Relaxed surfaces of Ni21Sn2B6 (Fm-3m)

Miller indices refer to the conventional cell with roughly a = 10.5 Å. A slab's termination, or an adsorbate's site, needn't be the most stable one. Unless it was free, the lattice is the bulk crystal's, which may come from another functional.

A (111) slab with CH3 added as an adsorbate (B12CH3Ni42Sn4, net moment 4.4 μB), relaxed in r2SCAN with the first 29 atoms held:
62
Lattice="7.4149 0 0 -3.7075 6.4215 0 0 0 25.4444" pbc="T T F"
Ni 0 0 5.963
Sn 0 4.281 6.441
B 1.661 0.959 6.662
B 5.754 0.959 6.662
B 3.707 4.504 6.662
Ni 3.707 0.717 6.929
Ni 2.475 2.852 6.929
Ni 4.94 2.852 6.929
Ni 0 1.986 7.279
Ni -1.988 5.429 7.279
Ni 1.988 5.429 7.279
Ni 1.7 0.981 8.671
Ni 5.715 0.981 8.671
Ni 3.707 4.459 8.671
Ni -1.256 3.556 8.957
Ni 1.256 3.556 8.957
Ni 0 5.731 8.957
B 0 1.949 9.351
B -2.02 5.447 9.351
B 2.02 5.447 9.351
Sn 3.707 2.14 9.487
Ni 0 0 10.056
Ni 2.461 0.019 11
Ni 4.954 0.019 11
Ni 1.247 2.122 11
Ni 6.168 2.122 11
Ni 0 4.281 11
Ni 2.493 4.281 11
Ni 4.921 4.281 11
Ni 3.706 2.141 11.933
Sn -3.706 6.421 12.521
B 3.708 0.188 12.662
B 2.017 3.116 12.657
B 5.399 3.117 12.662
Ni -0.001 2.846 13.027
Ni -1.242 4.998 13.026
Ni 1.242 4.999 13.027
Ni 2.028 1.167 13.342
Ni 5.387 1.171 13.337
Ni 3.711 4.082 13.342
Ni 3.706 0.07 14.741
Ni 1.92 3.172 14.719
Ni 5.5 3.177 14.741
Ni 0.007 1.416 14.971
Ni -2.46 5.702 14.981
Ni 2.485 5.708 14.971
B 2.072 1.179 15.376
B 5.36 1.186 15.361
B 3.722 4.038 15.376
Sn -0.011 4.288 16.132
Ni 3.713 2.137 16.172
Ni 4.981 0.03 16.933
Ni 1.253 2.149 16.915
Ni 6.172 2.093 16.933
Ni 2.473 4.262 16.915
Ni 2.479 0.04 16.989
Ni 4.913 4.255 16.989
Ni -3.698 6.416 17.052
C -2.372 5.651 18.51
H -2.327 4.6 18.894
H -1.44 6.137 18.894
H -3.204 6.131 19.054

A (111) slab with CH3 added as an adsorbate (B12CH3Ni42Sn4, net moment 5 μB), relaxed in r2SCAN with the first 29 atoms held:
62
Lattice="7.4149 0 0 -3.7075 6.4215 0 0 0 25.4444" pbc="T T F"
Ni 0 0 5.963
Sn 0 4.281 6.441
B 1.661 0.959 6.662
B 5.754 0.959 6.662
B 3.707 4.504 6.662
Ni 3.707 0.717 6.929
Ni 2.475 2.852 6.929
Ni 4.94 2.852 6.929
Ni 0 1.986 7.279
Ni -1.988 5.429 7.279
Ni 1.988 5.429 7.279
Ni 1.7 0.981 8.671
Ni 5.715 0.981 8.671
Ni 3.707 4.459 8.671
Ni -1.256 3.556 8.957
Ni 1.256 3.556 8.957
Ni 0 5.731 8.957
B 0 1.949 9.351
B -2.02 5.447 9.351
B 2.02 5.447 9.351
Sn 3.707 2.14 9.487
Ni 0 0 10.056
Ni 2.461 0.019 11
Ni 4.954 0.019 11
Ni 1.247 2.122 11
Ni 6.168 2.122 11
Ni 0 4.281 11
Ni 2.493 4.281 11
Ni 4.921 4.281 11
Ni 3.707 2.139 11.929
Sn 3.707 6.416 12.525
B 3.707 0.189 12.659
B 2.015 3.115 12.664
B 5.4 3.115 12.664
Ni 0 2.84 13.032
Ni -1.243 4.995 13.02
Ni 1.243 4.995 13.02
Ni 2.028 1.18 13.344
Ni 5.387 1.179 13.344
Ni 3.707 4.068 13.344
Ni 3.707 0.034 14.718
Ni 1.893 3.194 14.753
Ni 5.521 3.194 14.753
Ni 0 1.407 14.989
Ni -2.477 5.696 14.962
Ni 2.476 5.696 14.962
B 2.058 1.18 15.361
B 5.357 1.18 15.361
B 3.707 4.035 15.38
Ni 3.707 2.118 16.135
Sn -0.001 4.27 16.254
Ni 2.483 0.044 16.922
Ni 4.931 0.043 16.921
Ni 1.254 2.086 16.943
Ni 6.16 2.086 16.943
Ni 2.502 4.247 16.977
Ni 4.912 4.247 16.978
Ni 3.707 6.418 17.037
C 3.706 4.904 18.541
H 2.82 4.356 18.935
H 4.591 4.356 18.937
H 3.706 5.89 19.038

A (111) slab with CH3 added as an adsorbate (B12CH3Ni42Sn4, net moment 4.5 μB), relaxed in r2SCAN with the first 29 atoms held:
62
Lattice="7.4149 0 0 -3.7075 6.4215 0 0 0 25.4444" pbc="T T F"
Ni 0 0 5.963
Sn 0 4.281 6.441
B 1.661 0.959 6.662
B 5.754 0.959 6.662
B 3.707 4.504 6.662
Ni 3.707 0.717 6.929
Ni 2.475 2.852 6.929
Ni 4.94 2.852 6.929
Ni 0 1.986 7.279
Ni -1.988 5.429 7.279
Ni 1.988 5.429 7.279
Ni 1.7 0.981 8.671
Ni 5.715 0.981 8.671
Ni 3.707 4.459 8.671
Ni -1.256 3.556 8.957
Ni 1.256 3.556 8.957
Ni 0 5.731 8.957
B 0 1.949 9.351
B -2.02 5.447 9.351
B 2.02 5.447 9.351
Sn 3.707 2.14 9.487
Ni 0 0 10.056
Ni 2.461 0.019 11
Ni 4.954 0.019 11
Ni 1.247 2.122 11
Ni 6.168 2.122 11
Ni 0 4.281 11
Ni 2.493 4.281 11
Ni 4.921 4.281 11
Ni 3.706 2.139 11.933
Sn 3.701 6.419 12.52
B 3.706 0.19 12.659
B 2.019 3.116 12.659
B 5.401 3.117 12.658
Ni 0.001 2.844 13.03
Ni -1.245 5 13.032
Ni 1.241 4.997 13.025
Ni 2.016 1.167 13.343
Ni 5.389 1.177 13.344
Ni 3.716 4.078 13.341
Ni 3.713 0.078 14.723
Ni 1.926 3.178 14.723
Ni 5.508 3.179 14.737
Ni -0.015 1.447 15.007
Ni -2.475 5.691 14.992
Ni 2.476 5.712 14.961
B 2.064 1.19 15.369
B 5.369 1.195 15.382
B 3.719 4.05 15.376
Ni 3.71 2.142 16.141
Sn 0.022 4.288 16.111
Ni 2.482 0.046 16.935
Ni 4.962 0.019 16.931
Ni 1.29 2.121 16.94
Ni 2.514 4.282 16.934
Ni 0.006 0.003 16.975
Ni 6.167 2.144 17.015
Ni -2.464 4.281 17.001
C 5.325 3.219 18.626
H 6.016 2.325 18.771
H 4.384 2.916 19.082
H -1.606 4.002 19.216
